Relaxed structures from a DFT study of an adlayer of NH on Mo/N-terminated β-Mo2N(001)

They can include metastable forms and reference structures, such as a clean host or a free molecule. Learned potentials proposed many of the starting structures, and made any amorphous part.

A slab (HMo72N37), relaxed in rev-vdW-DF2 with the first 72 atoms held:
110
Lattice="12.0037 0 0 -3.0009 9.0027 0 0 0 27.5" pbc="T T F"
Mo 1.511 1.5 6
Mo 7.512 1.5 6
Mo -1.49 4.501 6
Mo 4.511 4.501 6
Mo 1.51 7.502 6
Mo 7.512 7.502 6
N 0.01 0 6.094
N 6.012 0 6.094
N 3.011 3.001 6.094
N 9.013 3.001 6.094
N 0.01 6.002 6.094
N 6.012 6.002 6.094
Mo 4.511 1.5 6.189
Mo 10.513 1.5 6.189
Mo 1.511 4.501 6.189
Mo 7.512 4.501 6.189
Mo -1.49 7.502 6.189
Mo 4.511 7.502 6.189
Mo 3.011 0 7.997
Mo 9.013 0 7.997
Mo 0.01 3.001 7.997
Mo 6.012 3.001 7.997
Mo 3.011 6.002 7.997
Mo 9.013 6.002 7.997
N 1.511 1.5 8.091
N 7.512 1.5 8.091
N -1.49 4.501 8.091
N 4.511 4.501 8.091
N 1.51 7.502 8.091
N 7.512 7.502 8.091
Mo 0.01 0 8.185
Mo 6.012 0 8.185
Mo 3.011 3.001 8.185
Mo 9.013 3.001 8.185
Mo 0.01 6.002 8.185
Mo 6.012 6.002 8.185
Mo 4.511 1.5 9.993
Mo 10.513 1.5 9.993
Mo 1.511 4.501 9.993
Mo 7.512 4.501 9.993
Mo -1.49 7.502 9.993
Mo 4.511 7.502 9.993
N 3.011 0 10.088
N 9.013 0 10.088
N 0.01 3.001 10.088
N 6.012 3.001 10.088
N 3.011 6.002 10.088
N 9.013 6.002 10.088
Mo 1.511 1.5 10.182
Mo 7.512 1.5 10.182
Mo -1.49 4.501 10.182
Mo 4.511 4.501 10.182
Mo 1.51 7.502 10.182
Mo 7.512 7.502 10.182
Mo 0.01 0 11.99
Mo 6.012 0 11.99
Mo 3.011 3.001 11.99
Mo 9.013 3.001 11.99
Mo 0.01 6.002 11.99
Mo 6.012 6.002 11.99
N 4.511 1.5 12.084
N 10.513 1.5 12.084
N 1.511 4.501 12.084
N 7.512 4.501 12.084
N -1.49 7.502 12.084
N 4.511 7.502 12.084
Mo 3.011 0 12.178
Mo 9.013 0 12.178
Mo 0.01 3.001 12.178
Mo 6.012 3.001 12.178
Mo 3.011 6.002 12.178
Mo 9.013 6.002 12.178
N -0.004 0.018 14.056
N 3.023 2.989 14.077
N 9.012 3.009 14.061
N -0.004 6.015 14.077
N 6.011 5.995 14.06
N 3.023 8.986 14.056
Mo 1.509 1.514 14.175
Mo 7.525 1.491 14.153
Mo -1.49 4.51 14.182
Mo 1.511 4.502 14.174
Mo 4.512 4.492 14.182
Mo 1.512 7.488 14.175
Mo 7.5 7.511 14.153
Mo 4.512 1.482 14.252
Mo 10.462 1.461 14.25
Mo 7.512 4.502 14.279
Mo -1.492 7.521 14.252
Mo 4.562 7.542 14.25
Mo 3.01 0 15.997
Mo 9.013 0 15.994
Mo 5.997 2.979 15.995
Mo 0.106 3.108 16.046
Mo 2.915 5.895 16.047
Mo 9.028 6.025 15.996
Mo 6.013 0.001 16.053
Mo 9.013 2.991 16.06
Mo 2.887 3.115 16.083
Mo 0.133 5.887 16.083
Mo 6.011 6.012 16.059
Mo -2.993 9.001 16.052
N 1.506 1.458 16.332
N 7.521 1.488 16.333
N 4.567 4.489 16.332
N 10.457 4.514 16.333
N 1.514 7.545 16.332
N 7.503 7.515 16.334
N 1.51 4.502 17.163
H 1.51 4.504 18.194

A slab (HMo72N37), relaxed in rev-vdW-DF2 with the first 72 atoms held:
110
Lattice="12.0037 0 0 -3.0009 9.0027 0 0 0 27.5" pbc="T T F"
Mo 1.511 1.5 6
Mo 7.512 1.5 6
Mo -1.49 4.501 6
Mo 4.511 4.501 6
Mo 1.51 7.502 6
Mo 7.512 7.502 6
N 0.01 0 6.094
N 6.012 0 6.094
N 3.011 3.001 6.094
N 9.013 3.001 6.094
N 0.01 6.002 6.094
N 6.012 6.002 6.094
Mo 4.511 1.5 6.189
Mo 10.513 1.5 6.189
Mo 1.511 4.501 6.189
Mo 7.512 4.501 6.189
Mo -1.49 7.502 6.189
Mo 4.511 7.502 6.189
Mo 3.011 0 7.997
Mo 9.013 0 7.997
Mo 0.01 3.001 7.997
Mo 6.012 3.001 7.997
Mo 3.011 6.002 7.997
Mo 9.013 6.002 7.997
N 1.511 1.5 8.091
N 7.512 1.5 8.091
N -1.49 4.501 8.091
N 4.511 4.501 8.091
N 1.51 7.502 8.091
N 7.512 7.502 8.091
Mo 0.01 0 8.185
Mo 6.012 0 8.185
Mo 3.011 3.001 8.185
Mo 9.013 3.001 8.185
Mo 0.01 6.002 8.185
Mo 6.012 6.002 8.185
Mo 4.511 1.5 9.993
Mo 10.513 1.5 9.993
Mo 1.511 4.501 9.993
Mo 7.512 4.501 9.993
Mo -1.49 7.502 9.993
Mo 4.511 7.502 9.993
N 3.011 0 10.088
N 9.013 0 10.088
N 0.01 3.001 10.088
N 6.012 3.001 10.088
N 3.011 6.002 10.088
N 9.013 6.002 10.088
Mo 1.511 1.5 10.182
Mo 7.512 1.5 10.182
Mo -1.49 4.501 10.182
Mo 4.511 4.501 10.182
Mo 1.51 7.502 10.182
Mo 7.512 7.502 10.182
Mo 0.01 0 11.99
Mo 6.012 0 11.99
Mo 3.011 3.001 11.99
Mo 9.013 3.001 11.99
Mo 0.01 6.002 11.99
Mo 6.012 6.002 11.99
N 4.511 1.5 12.084
N 10.513 1.5 12.084
N 1.511 4.501 12.084
N 7.512 4.501 12.084
N -1.49 7.502 12.084
N 4.511 7.502 12.084
Mo 3.011 0 12.178
Mo 9.013 0 12.178
Mo 0.01 3.001 12.178
Mo 6.012 3.001 12.178
Mo 3.011 6.002 12.178
Mo 9.013 6.002 12.178
Mo 7.523 1.506 14.023
N 9.029 3.007 14.046
N -0.006 5.995 14.046
Mo 1.499 7.498 14.023
N 0.01 0 14.063
N 6.012 0 14.112
N 3.006 3.006 14.062
N 6.017 5.997 14.062
Mo 1.518 1.494 14.17
Mo -1.49 4.501 14.17
Mo 4.511 4.502 14.174
Mo 7.503 7.51 14.17
Mo 4.521 1.481 14.257
Mo 10.502 1.485 14.259
Mo 1.521 4.511 14.259
Mo 7.501 4.492 14.259
Mo -1.478 7.518 14.258
Mo 4.502 7.522 14.258
Mo 6.021 2.995 15.945
Mo 3.001 6.006 15.945
Mo 9.012 0.011 15.954
Mo 0.018 2.99 15.973
Mo 9.049 3.045 16.047
Mo -0.026 5.957 16.048
Mo 9.004 6.013 15.973
Mo 0.012 8.991 15.954
Mo 0.011 -0.001 16.056
N 7.535 1.524 16.125
Mo 3.014 3.011 16.052
Mo 6.01 5.99 16.052
N 1.488 7.478 16.126
N 1.514 1.499 16.331
N 4.511 4.501 16.342
N 7.509 7.504 16.331
N -1.491 4.502 16.352
Mo 3.013 9 16.377
N 3.021 8.993 18.128
H 3.026 8.987 19.148

A slab (H4Mo72N40), relaxed in rev-vdW-DF2 with the first 72 atoms held:
116
Lattice="12.0037 0 0 -3.0009 9.0027 0 0 0 27.5" pbc="T T F"
Mo 1.511 1.5 6
Mo 7.512 1.5 6
Mo -1.49 4.501 6
Mo 4.511 4.501 6
Mo 1.51 7.502 6
Mo 7.512 7.502 6
N 0.01 0 6.094
N 6.012 0 6.094
N 3.011 3.001 6.094
N 9.013 3.001 6.094
N 0.01 6.002 6.094
N 6.012 6.002 6.094
Mo 4.511 1.5 6.189
Mo 10.513 1.5 6.189
Mo 1.511 4.501 6.189
Mo 7.512 4.501 6.189
Mo -1.49 7.502 6.189
Mo 4.511 7.502 6.189
Mo 3.011 0 7.997
Mo 9.013 0 7.997
Mo 0.01 3.001 7.997
Mo 6.012 3.001 7.997
Mo 3.011 6.002 7.997
Mo 9.013 6.002 7.997
N 1.511 1.5 8.091
N 7.512 1.5 8.091
N -1.49 4.501 8.091
N 4.511 4.501 8.091
N 1.51 7.502 8.091
N 7.512 7.502 8.091
Mo 0.01 0 8.185
Mo 6.012 0 8.185
Mo 3.011 3.001 8.185
Mo 9.013 3.001 8.185
Mo 0.01 6.002 8.185
Mo 6.012 6.002 8.185
Mo 4.511 1.5 9.993
Mo 10.513 1.5 9.993
Mo 1.511 4.501 9.993
Mo 7.512 4.501 9.993
Mo -1.49 7.502 9.993
Mo 4.511 7.502 9.993
N 3.011 0 10.088
N 9.013 0 10.088
N 0.01 3.001 10.088
N 6.012 3.001 10.088
N 3.011 6.002 10.088
N 9.013 6.002 10.088
Mo 1.511 1.5 10.182
Mo 7.512 1.5 10.182
Mo -1.49 4.501 10.182
Mo 4.511 4.501 10.182
Mo 1.51 7.502 10.182
Mo 7.512 7.502 10.182
Mo 0.01 0 11.99
Mo 6.012 0 11.99
Mo 3.011 3.001 11.99
Mo 9.013 3.001 11.99
Mo 0.01 6.002 11.99
Mo 6.012 6.002 11.99
N 4.511 1.5 12.084
N 10.513 1.5 12.084
N 1.511 4.501 12.084
N 7.512 4.501 12.084
N -1.49 7.502 12.084
N 4.511 7.502 12.084
Mo 3.011 0 12.178
Mo 9.013 0 12.178
Mo 0.01 3.001 12.178
Mo 6.012 3.001 12.178
Mo 3.011 6.002 12.178
Mo 9.013 6.002 12.178
N 0.011 0 14.089
N 6.012 0 14.089
N 3.002 3.003 14.085
N 9.004 3.003 14.085
N 0.011 5.997 14.071
N 6.012 5.997 14.071
Mo 1.474 1.535 14.215
Mo 7.475 1.535 14.215
Mo 4.584 1.551 14.166
Mo 10.585 1.551 14.166
Mo -1.492 4.506 14.201
Mo 1.508 4.502 14.206
Mo 4.51 4.506 14.201
Mo 7.51 4.502 14.206
Mo -1.569 7.435 14.166
Mo 4.433 7.435 14.166
Mo 1.525 7.477 14.171
Mo 7.527 7.477 14.171
Mo 3.135 6.141 16.044
Mo 9.137 6.141 16.044
Mo 2.993 0.003 16.109
Mo 8.994 0.003 16.109
Mo 3.185 2.815 16.089
Mo 9.186 2.815 16.089
Mo -0.125 2.859 16.051
Mo 5.877 2.859 16.051
Mo -0.162 6.189 16.08
Mo 5.84 6.189 16.08
Mo -2.905 8.997 16.113
Mo 3.096 8.997 16.113
N -1.491 4.502 16.346
N 4.511 4.502 16.346
N 1.531 7.479 16.29
N 7.533 7.479 16.29
N 1.499 1.565 16.367
N 7.501 1.564 16.366
N 4.428 1.404 17.205
N 10.43 1.404 17.205
N -1.438 7.584 17.221
N 4.564 7.584 17.221
H 4.408 1.433 18.236
H 10.41 1.433 18.236
H -1.435 7.56 18.252
H 4.567 7.561 18.252

A slab (H4Mo72N40), relaxed in rev-vdW-DF2 with the first 72 atoms held:
116
Lattice="12.0037 0 0 -3.0009 9.0027 0 0 0 27.5" pbc="T T F"
Mo 1.511 1.5 6
Mo 7.512 1.5 6
Mo -1.49 4.501 6
Mo 4.511 4.501 6
Mo 1.51 7.502 6
Mo 7.512 7.502 6
N 0.01 0 6.094
N 6.012 0 6.094
N 3.011 3.001 6.094
N 9.013 3.001 6.094
N 0.01 6.002 6.094
N 6.012 6.002 6.094
Mo 4.511 1.5 6.189
Mo 10.513 1.5 6.189
Mo 1.511 4.501 6.189
Mo 7.512 4.501 6.189
Mo -1.49 7.502 6.189
Mo 4.511 7.502 6.189
Mo 3.011 0 7.997
Mo 9.013 0 7.997
Mo 0.01 3.001 7.997
Mo 6.012 3.001 7.997
Mo 3.011 6.002 7.997
Mo 9.013 6.002 7.997
N 1.511 1.5 8.091
N 7.512 1.5 8.091
N -1.49 4.501 8.091
N 4.511 4.501 8.091
N 1.51 7.502 8.091
N 7.512 7.502 8.091
Mo 0.01 0 8.185
Mo 6.012 0 8.185
Mo 3.011 3.001 8.185
Mo 9.013 3.001 8.185
Mo 0.01 6.002 8.185
Mo 6.012 6.002 8.185
Mo 4.511 1.5 9.993
Mo 10.513 1.5 9.993
Mo 1.511 4.501 9.993
Mo 7.512 4.501 9.993
Mo -1.49 7.502 9.993
Mo 4.511 7.502 9.993
N 3.011 0 10.088
N 9.013 0 10.088
N 0.01 3.001 10.088
N 6.012 3.001 10.088
N 3.011 6.002 10.088
N 9.013 6.002 10.088
Mo 1.511 1.5 10.182
Mo 7.512 1.5 10.182
Mo -1.49 4.501 10.182
Mo 4.511 4.501 10.182
Mo 1.51 7.502 10.182
Mo 7.512 7.502 10.182
Mo 0.01 0 11.99
Mo 6.012 0 11.99
Mo 3.011 3.001 11.99
Mo 9.013 3.001 11.99
Mo 0.01 6.002 11.99
Mo 6.012 6.002 11.99
N 4.511 1.5 12.084
N 10.513 1.5 12.084
N 1.511 4.501 12.084
N 7.512 4.501 12.084
N -1.49 7.502 12.084
N 4.511 7.502 12.084
Mo 3.011 0 12.178
Mo 9.013 0 12.178
Mo 0.01 3.001 12.178
Mo 6.012 3.001 12.178
Mo 3.011 6.002 12.178
Mo 9.013 6.002 12.178
N 0.005 0 14.077
N 6.006 0.004 14.082
N 2.996 3.017 14.08
N 9.031 2.986 14.078
N 0.017 5.992 14.078
N 6.02 6.003 14.081
Mo 1.512 1.488 14.177
Mo 4.513 1.507 14.161
Mo 7.51 1.508 14.193
Mo 10.573 1.552 14.243
Mo -1.496 4.504 14.192
Mo 1.446 4.45 14.235
Mo 4.49 4.514 14.221
Mo 7.503 4.48 14.157
Mo -1.463 7.519 14.163
Mo 1.486 7.516 14.197
Mo 4.539 7.483 14.209
Mo 7.52 7.527 14.214
Mo 0.022 3 15.995
Mo 6.007 0 16.121
Mo 3.067 0.079 16.088
Mo 3.183 2.849 16.076
Mo 5.939 2.928 16.088
Mo 8.814 3.195 16.085
Mo 6.193 5.763 16.102
Mo -0.204 6.181 16.09
Mo 3.219 6.248 16.098
Mo -2.776 8.811 16.091
Mo 5.744 8.762 16.108
Mo 9.022 5.988 16.166
N 1.481 1.532 16.348
N 7.547 1.518 16.32
N -1.443 4.431 16.347
N 1.472 7.471 16.316
N 7.451 7.532 16.343
N 4.492 4.541 16.388
N 4.545 1.479 17.176
N 7.676 4.656 17.249
N -1.652 7.34 17.253
N 4.221 7.758 17.337
H 4.538 1.497 18.208
H 7.634 4.634 18.278
H -1.637 7.362 18.282
H 4.216 7.757 18.366

A slab (H4Mo72N40), relaxed in rev-vdW-DF2 with the first 72 atoms held:
116
Lattice="12.0037 0 0 -3.0009 9.0027 0 0 0 27.5" pbc="T T F"
Mo 1.511 1.5 6
Mo 7.512 1.5 6
Mo -1.49 4.501 6
Mo 4.511 4.501 6
Mo 1.51 7.502 6
Mo 7.512 7.502 6
N 0.01 0 6.094
N 6.012 0 6.094
N 3.011 3.001 6.094
N 9.013 3.001 6.094
N 0.01 6.002 6.094
N 6.012 6.002 6.094
Mo 4.511 1.5 6.189
Mo 10.513 1.5 6.189
Mo 1.511 4.501 6.189
Mo 7.512 4.501 6.189
Mo -1.49 7.502 6.189
Mo 4.511 7.502 6.189
Mo 3.011 0 7.997
Mo 9.013 0 7.997
Mo 0.01 3.001 7.997
Mo 6.012 3.001 7.997
Mo 3.011 6.002 7.997
Mo 9.013 6.002 7.997
N 1.511 1.5 8.091
N 7.512 1.5 8.091
N -1.49 4.501 8.091
N 4.511 4.501 8.091
N 1.51 7.502 8.091
N 7.512 7.502 8.091
Mo 0.01 0 8.185
Mo 6.012 0 8.185
Mo 3.011 3.001 8.185
Mo 9.013 3.001 8.185
Mo 0.01 6.002 8.185
Mo 6.012 6.002 8.185
Mo 4.511 1.5 9.993
Mo 10.513 1.5 9.993
Mo 1.511 4.501 9.993
Mo 7.512 4.501 9.993
Mo -1.49 7.502 9.993
Mo 4.511 7.502 9.993
N 3.011 0 10.088
N 9.013 0 10.088
N 0.01 3.001 10.088
N 6.012 3.001 10.088
N 3.011 6.002 10.088
N 9.013 6.002 10.088
Mo 1.511 1.5 10.182
Mo 7.512 1.5 10.182
Mo -1.49 4.501 10.182
Mo 4.511 4.501 10.182
Mo 1.51 7.502 10.182
Mo 7.512 7.502 10.182
Mo 0.01 0 11.99
Mo 6.012 0 11.99
Mo 3.011 3.001 11.99
Mo 9.013 3.001 11.99
Mo 0.01 6.002 11.99
Mo 6.012 6.002 11.99
N 4.511 1.5 12.084
N 10.513 1.5 12.084
N 1.511 4.501 12.084
N 7.512 4.501 12.084
N -1.49 7.502 12.084
N 4.511 7.502 12.084
Mo 3.011 0 12.178
Mo 9.013 0 12.178
Mo 0.01 3.001 12.178
Mo 6.012 3.001 12.178
Mo 3.011 6.002 12.178
Mo 9.013 6.002 12.178
N 0.019 0.002 14.082
N 3.007 3.001 14.077
N 9.008 3.006 14.082
N 0.029 5.988 14.077
N 5.997 6.017 14.079
N 3.019 8.993 14.079
Mo 1.516 1.526 14.217
Mo 4.54 1.517 14.163
Mo 7.489 1.516 14.201
Mo 10.544 1.483 14.21
Mo -1.489 4.508 14.191
Mo 4.513 4.489 14.176
Mo 7.518 4.511 14.161
Mo 1.57 4.553 14.241
Mo -1.498 7.484 14.158
Mo 1.503 7.505 14.191
Mo 4.449 7.452 14.236
Mo 7.49 7.515 14.221
Mo 3.028 6.007 15.993
Mo 5.8 0.178 16.091
Mo 9.221 0.243 16.098
Mo -0.262 2.758 16.112
Mo 3.222 2.809 16.089
Mo 8.999 2.995 16.121
Mo 6.061 3.077 16.09
Mo 6.18 5.847 16.076
Mo 8.936 5.924 16.084
Mo -0.192 6.197 16.085
Mo -2.807 8.761 16.103
Mo 0.023 8.992 16.167
N 1.448 1.531 16.346
N 7.471 1.467 16.321
N -1.46 4.517 16.316
N 4.477 4.532 16.347
N 1.557 7.433 16.346
N 7.493 7.54 16.388
N 4.359 1.348 17.25
N 7.544 4.481 17.177
N 10.219 1.755 17.338
N -1.316 7.665 17.252
H 7.541 4.503 18.208
H 4.375 1.372 18.279
H -1.359 7.644 18.28
H 10.214 1.754 18.367

A slab (H4Mo72N40), relaxed in rev-vdW-DF2 with the first 72 atoms held:
116
Lattice="12.0037 0 0 -3.0009 9.0027 0 0 0 27.5" pbc="T T F"
Mo 1.511 1.5 6
Mo 7.512 1.5 6
Mo -1.49 4.501 6
Mo 4.511 4.501 6
Mo 1.51 7.502 6
Mo 7.512 7.502 6
N 0.01 0 6.094
N 6.012 0 6.094
N 3.011 3.001 6.094
N 9.013 3.001 6.094
N 0.01 6.002 6.094
N 6.012 6.002 6.094
Mo 4.511 1.5 6.189
Mo 10.513 1.5 6.189
Mo 1.511 4.501 6.189
Mo 7.512 4.501 6.189
Mo -1.49 7.502 6.189
Mo 4.511 7.502 6.189
Mo 3.011 0 7.997
Mo 9.013 0 7.997
Mo 0.01 3.001 7.997
Mo 6.012 3.001 7.997
Mo 3.011 6.002 7.997
Mo 9.013 6.002 7.997
N 1.511 1.5 8.091
N 7.512 1.5 8.091
N -1.49 4.501 8.091
N 4.511 4.501 8.091
N 1.51 7.502 8.091
N 7.512 7.502 8.091
Mo 0.01 0 8.185
Mo 6.012 0 8.185
Mo 3.011 3.001 8.185
Mo 9.013 3.001 8.185
Mo 0.01 6.002 8.185
Mo 6.012 6.002 8.185
Mo 4.511 1.5 9.993
Mo 10.513 1.5 9.993
Mo 1.511 4.501 9.993
Mo 7.512 4.501 9.993
Mo -1.49 7.502 9.993
Mo 4.511 7.502 9.993
N 3.011 0 10.088
N 9.013 0 10.088
N 0.01 3.001 10.088
N 6.012 3.001 10.088
N 3.011 6.002 10.088
N 9.013 6.002 10.088
Mo 1.511 1.5 10.182
Mo 7.512 1.5 10.182
Mo -1.49 4.501 10.182
Mo 4.511 4.501 10.182
Mo 1.51 7.502 10.182
Mo 7.512 7.502 10.182
Mo 0.01 0 11.99
Mo 6.012 0 11.99
Mo 3.011 3.001 11.99
Mo 9.013 3.001 11.99
Mo 0.01 6.002 11.99
Mo 6.012 6.002 11.99
N 4.511 1.5 12.084
N 10.513 1.5 12.084
N 1.511 4.501 12.084
N 7.512 4.501 12.084
N -1.49 7.502 12.084
N 4.511 7.502 12.084
Mo 3.011 0 12.178
Mo 9.013 0 12.178
Mo 0.01 3.001 12.178
Mo 6.012 3.001 12.178
Mo 3.011 6.002 12.178
Mo 9.013 6.002 12.178
N 3.003 3.011 14.081
N 9.003 2.998 14.082
N 0.024 5.985 14.081
N 5.993 6.016 14.077
N -2.986 8.998 14.082
N 3.014 9.002 14.076
Mo 1.534 1.484 14.202
Mo 4.482 1.484 14.163
Mo 7.505 1.475 14.213
Mo 10.481 1.516 14.21
Mo -1.468 4.488 14.223
Mo 4.519 4.5 14.192
Mo 7.519 4.52 14.157
Mo 1.574 4.552 14.236
Mo -1.497 7.491 14.161
Mo 1.509 7.515 14.177
Mo 4.451 7.452 14.241
Mo 7.511 7.496 14.188
Mo 2.989 5.991 15.995
Mo 0.026 0.01 16.121
Mo 5.8 0.194 16.089
Mo 9.286 0.244 16.108
Mo -0.196 2.76 16.099
Mo 3.227 2.826 16.093
Mo 8.834 3.245 16.102
Mo 6.216 5.809 16.084
Mo 9.089 6.079 16.085
Mo -0.155 6.159 16.077
Mo -0.042 8.926 16.089
Mo 6.001 3.012 16.167
N 1.554 1.538 16.323
N 7.576 1.472 16.341
N 4.468 4.573 16.347
N 1.545 7.473 16.348
N 7.484 7.489 16.314
N -1.468 4.467 16.39
N 7.342 4.339 17.25
N -1.523 7.525 17.175
N 10.806 1.248 17.337
N 4.669 1.656 17.252
H -1.519 7.504 18.207
H 4.652 1.633 18.281
H 7.385 4.363 18.278
H 10.812 1.246 18.366

A slab (H6Mo72N42), relaxed in rev-vdW-DF2 with the first 72 atoms held:
120
Lattice="12.0037 0 0 -3.0009 9.0027 0 0 0 27.5" pbc="T T F"
Mo 1.511 1.5 6
Mo 7.512 1.5 6
Mo -1.49 4.501 6
Mo 4.511 4.501 6
Mo 1.51 7.502 6
Mo 7.512 7.502 6
N 0.01 0 6.094
N 6.012 0 6.094
N 3.011 3.001 6.094
N 9.013 3.001 6.094
N 0.01 6.002 6.094
N 6.012 6.002 6.094
Mo 4.511 1.5 6.189
Mo 10.513 1.5 6.189
Mo 1.511 4.501 6.189
Mo 7.512 4.501 6.189
Mo -1.49 7.502 6.189
Mo 4.511 7.502 6.189
Mo 3.011 0 7.997
Mo 9.013 0 7.997
Mo 0.01 3.001 7.997
Mo 6.012 3.001 7.997
Mo 3.011 6.002 7.997
Mo 9.013 6.002 7.997
N 1.511 1.5 8.091
N 7.512 1.5 8.091
N -1.49 4.501 8.091
N 4.511 4.501 8.091
N 1.51 7.502 8.091
N 7.512 7.502 8.091
Mo 0.01 0 8.185
Mo 6.012 0 8.185
Mo 3.011 3.001 8.185
Mo 9.013 3.001 8.185
Mo 0.01 6.002 8.185
Mo 6.012 6.002 8.185
Mo 4.511 1.5 9.993
Mo 10.513 1.5 9.993
Mo 1.511 4.501 9.993
Mo 7.512 4.501 9.993
Mo -1.49 7.502 9.993
Mo 4.511 7.502 9.993
N 3.011 0 10.088
N 9.013 0 10.088
N 0.01 3.001 10.088
N 6.012 3.001 10.088
N 3.011 6.002 10.088
N 9.013 6.002 10.088
Mo 1.511 1.5 10.182
Mo 7.512 1.5 10.182
Mo -1.49 4.501 10.182
Mo 4.511 4.501 10.182
Mo 1.51 7.502 10.182
Mo 7.512 7.502 10.182
Mo 0.01 0 11.99
Mo 6.012 0 11.99
Mo 3.011 3.001 11.99
Mo 9.013 3.001 11.99
Mo 0.01 6.002 11.99
Mo 6.012 6.002 11.99
N 4.511 1.5 12.084
N 10.513 1.5 12.084
N 1.511 4.501 12.084
N 7.512 4.501 12.084
N -1.49 7.502 12.084
N 4.511 7.502 12.084
Mo 3.011 0 12.179
Mo 9.013 0 12.179
Mo 0.01 3.001 12.179
Mo 6.012 3.001 12.179
Mo 3.011 6.002 12.179
Mo 9.013 6.002 12.179
N 0.014 0.004 14.074
N 6.016 0.004 14.074
N 3.016 3.01 14.077
N 9.018 3.01 14.077
N 0.006 6.008 14.075
N 6.008 6.008 14.075
Mo 1.538 1.461 14.225
Mo 4.458 1.52 14.198
Mo 7.54 1.461 14.225
Mo 10.46 1.52 14.198
Mo -1.482 4.519 14.216
Mo 4.52 4.519 14.216
Mo 1.572 4.554 14.167
Mo 7.574 4.554 14.167
Mo 1.502 7.512 14.207
Mo 7.504 7.512 14.207
Mo -1.41 7.562 14.219
Mo 4.592 7.562 14.219
Mo 5.956 0.11 16.121
Mo 11.958 0.11 16.121
Mo 3.317 0.269 16.085
Mo 9.319 0.269 16.085
Mo -0.074 2.87 16.123
Mo 5.928 2.87 16.123
Mo 2.786 3.156 16.1
Mo 8.788 3.156 16.1
Mo 0.184 5.757 16.101
Mo 6.186 5.757 16.101
Mo 2.862 5.867 16.209
Mo 8.864 5.867 16.209
N 1.417 7.511 16.348
N 7.419 7.511 16.348
N 1.59 1.477 16.381
N 7.592 1.478 16.381
N 4.499 4.443 16.363
N 10.501 4.443 16.363
N -1.713 7.433 16.431
N 4.288 7.433 16.431
N 4.808 1.382 17.312
N 10.81 1.382 17.312
N 1.546 4.546 17.254
N 7.548 4.546 17.254
H -1.149 7.468 17.298
H 4.853 7.468 17.298
H 4.87 1.328 18.338
H 10.872 1.328 18.338
H 1.538 4.537 18.282
H 7.54 4.537 18.282

A slab (H6Mo72N42), relaxed in rev-vdW-DF2 with the first 72 atoms held:
120
Lattice="12.0037 0 0 -3.0009 9.0027 0 0 0 27.5" pbc="T T F"
Mo 1.511 1.5 6
Mo 7.512 1.5 6
Mo -1.49 4.501 6
Mo 4.511 4.501 6
Mo 1.51 7.502 6
Mo 7.512 7.502 6
N 0.01 0 6.094
N 6.012 0 6.094
N 3.011 3.001 6.094
N 9.013 3.001 6.094
N 0.01 6.002 6.094
N 6.012 6.002 6.094
Mo 4.511 1.5 6.189
Mo 10.513 1.5 6.189
Mo 1.511 4.501 6.189
Mo 7.512 4.501 6.189
Mo -1.49 7.502 6.189
Mo 4.511 7.502 6.189
Mo 3.011 0 7.997
Mo 9.013 0 7.997
Mo 0.01 3.001 7.997
Mo 6.012 3.001 7.997
Mo 3.011 6.002 7.997
Mo 9.013 6.002 7.997
N 1.511 1.5 8.091
N 7.512 1.5 8.091
N -1.49 4.501 8.091
N 4.511 4.501 8.091
N 1.51 7.502 8.091
N 7.512 7.502 8.091
Mo 0.01 0 8.185
Mo 6.012 0 8.185
Mo 3.011 3.001 8.185
Mo 9.013 3.001 8.185
Mo 0.01 6.002 8.185
Mo 6.012 6.002 8.185
Mo 4.511 1.5 9.993
Mo 10.513 1.5 9.993
Mo 1.511 4.501 9.993
Mo 7.512 4.501 9.993
Mo -1.49 7.502 9.993
Mo 4.511 7.502 9.993
N 3.011 0 10.088
N 9.013 0 10.088
N 0.01 3.001 10.088
N 6.012 3.001 10.088
N 3.011 6.002 10.088
N 9.013 6.002 10.088
Mo 1.511 1.5 10.182
Mo 7.512 1.5 10.182
Mo -1.49 4.501 10.182
Mo 4.511 4.501 10.182
Mo 1.51 7.502 10.182
Mo 7.512 7.502 10.182
Mo 0.01 0 11.99
Mo 6.012 0 11.99
Mo 3.011 3.001 11.99
Mo 9.013 3.001 11.99
Mo 0.01 6.002 11.99
Mo 6.012 6.002 11.99
N 4.511 1.5 12.084
N 10.513 1.5 12.084
N 1.511 4.501 12.084
N 7.512 4.501 12.084
N -1.49 7.502 12.084
N 4.511 7.502 12.084
Mo 3.011 0 12.178
Mo 9.013 0 12.178
Mo 0.01 3.001 12.178
Mo 6.012 3.001 12.178
Mo 3.011 6.002 12.178
Mo 9.013 6.002 12.178
N 11.986 0.025 14.046
N 5.986 0.034 14.059
N 2.996 3.012 14.087
N 9.004 3.035 14.067
N -0.008 6.036 14.107
N 5.976 6.036 14.074
Mo 1.526 1.474 14.191
Mo 4.456 1.496 14.175
Mo 7.531 1.494 14.185
Mo 10.424 1.468 14.162
Mo 1.569 4.549 14.181
Mo 7.562 4.543 14.228
Mo -1.502 4.55 14.222
Mo 4.521 4.561 14.23
Mo -1.551 7.531 14.212
Mo 1.507 7.491 14.244
Mo 4.431 7.521 14.188
Mo 7.488 7.495 14.196
Mo 5.842 2.904 16.023
Mo 5.833 0.194 16.079
Mo 11.825 0.248 16.05
Mo 9.227 2.899 16.076
Mo 0.03 3.044 16.11
Mo 3.028 3.039 16.109
Mo 2.872 5.799 16.105
Mo 8.844 5.836 16.121
Mo 3.185 0.143 16.19
Mo 9.149 0.152 16.18
Mo 0.234 5.806 16.172
N 1.528 1.497 16.323
N 7.502 1.56 16.321
Mo 6.223 5.822 16.263
N -1.191 7.481 16.337
N 4.745 7.453 16.337
N 7.577 7.557 16.302
N -1.507 4.535 16.4
N 4.543 4.506 16.401
N 1.595 7.483 16.415
N 4.51 1.532 17.216
N 10.516 1.527 17.217
N 1.472 4.38 17.218
H -1.677 7.524 17.254
H 4.308 7.532 17.277
N 7.514 5.21 17.595
H 4.527 1.514 18.246
H 10.494 1.501 18.247
H 1.449 4.416 18.247
H 7.523 4.402 18.23
